Relaxed structures: Fm-3m PbTe(100) on F-43m ScPdSb(100)

2 cells of PbTe(100) on 2 of ScPdSb(100), with [010] along [001]; the film is strained by −2.8% and −2.8% in the plane and +0.3% along its normal. The learned potential PET-MAD placed the film on the substrate, for up to three pairs of terminations. DFT then relaxed up to 6 Å on each side of the interface, with the rest of the substrate held and the rest of the film rigid, and the same atoms of each slab alone.

The interface (14 Pb, 14 Pd, 14 Sb, 14 Sc and 14 Te atoms), relaxed in r2SCAN+rVV10:
70
Lattice="4.4745 4.4745 0 -4.4745 4.4745 0 0 0 56" pbc="T T F"
Pd -2.234 4.467 6.519
Sb 2.239 2.369 7.63
Sb 2.238 6.57 7.634
Sc 0.072 4.474 7.79
Sc 4.404 4.475 7.788
Pd 0.001 2.236 9.317
Pd 0 6.711 9.317
Sc 2.238 2.242 10.854
Sb -4.474 4.473 10.884
Sb -0.002 4.473 10.885
Sc 2.238 6.709 10.853
Pd -2.237 4.474 12.44
Pd 2.237 4.474 12.44
Sc 0 0 14.022
Sb -2.237 2.237 14.022
Sb 2.237 2.237 14.022
Sc 0 4.474 14.022
Pd 0 2.237 15.604
Pd 0 6.712 15.604
Sb 0 0 17.186
Sc -2.237 2.237 17.186
Sc 2.237 2.237 17.186
Sb 0 4.474 17.186
Pd -2.237 4.474 18.768
Pd 2.237 4.474 18.768
Sc 0 0 20.35
Sb -2.237 2.237 20.35
Sb 2.237 2.237 20.35
Sc 0 4.474 20.35
Pd 0 2.237 21.932
Pd 0 6.712 21.932
Sc -2.234 2.237 23.496
Sc 2.233 2.237 23.496
Sb -0.001 4.474 23.509
Sb 4.473 4.474 23.51
Pd -2.239 4.474 25.069
Pd 2.235 4.474 25.069
Sb -2.167 6.711 26.632
Sb 2.16 6.711 26.633
Sc -0.003 4.591 26.704
Sc -0.003 8.829 26.704
Pd -0.003 2.234 27.997
Te -0.003 0.026 29.791
Te -0.003 4.441 29.791
Pb -2.171 6.706 29.868
Pb 2.166 6.709 29.869
Pb -0.019 4.451 33.209
Pb 4.454 4.466 33.21
Te -2.249 6.695 33.199
Te 2.21 6.697 33.2
Te -0.015 4.458 36.418
Pb -2.252 6.695 36.418
Pb 2.222 6.695 36.418
Te -0.015 8.933 36.418
Pb -0.015 4.458 39.68
Te -2.252 6.695 39.68
Te 2.222 6.695 39.68
Pb -0.015 8.933 39.68
Te -0.015 4.458 42.943
Pb -2.252 6.695 42.943
Pb 2.222 6.695 42.943
Te -0.015 8.933 42.943
Te 2.218 2.221 46.203
Te 2.218 6.695 46.203
Pb -0.019 4.461 46.342
Pb 4.456 4.461 46.342
Pb -2.249 6.697 49.3
Pb 2.225 6.697 49.3
Te -0.012 4.456 49.504
Te -0.012 8.93 49.504

The strained slab of Fm-3m PbTe(100) alone (14 Pb and 14 Te atoms), relaxed in r2SCAN+rVV10:
28
Lattice="4.4745 4.4745 0 -4.4745 4.4745 0 0 0 33.6" pbc="T T F"
Te -0.022 4.453 6.981
Te 4.447 4.452 6.982
Pb 2.211 2.216 7.179
Pb 2.211 6.697 7.181
Pb -0.022 4.447 10.136
Pb -0.018 8.922 10.137
Te -2.258 6.684 10.272
Te 2.216 6.679 10.271
Te -0.021 4.447 13.533
Pb -2.258 6.684 13.533
Pb 2.216 6.684 13.533
Te -0.021 8.921 13.533
Pb -0.021 4.447 16.795
Te -2.258 6.684 16.795
Te 2.216 6.684 16.795
Pb -0.021 8.921 16.795
Te -0.021 4.447 20.057
Pb -2.258 6.684 20.057
Pb 2.216 6.684 20.057
Te -0.021 8.921 20.057
Te -2.263 6.684 23.317
Te 2.212 6.684 23.317
Pb -0.025 4.45 23.457
Pb 4.45 4.45 23.457
Pb -2.255 6.686 26.415
Pb 2.219 6.686 26.415
Te -0.018 4.444 26.619
Te -0.018 8.919 26.619
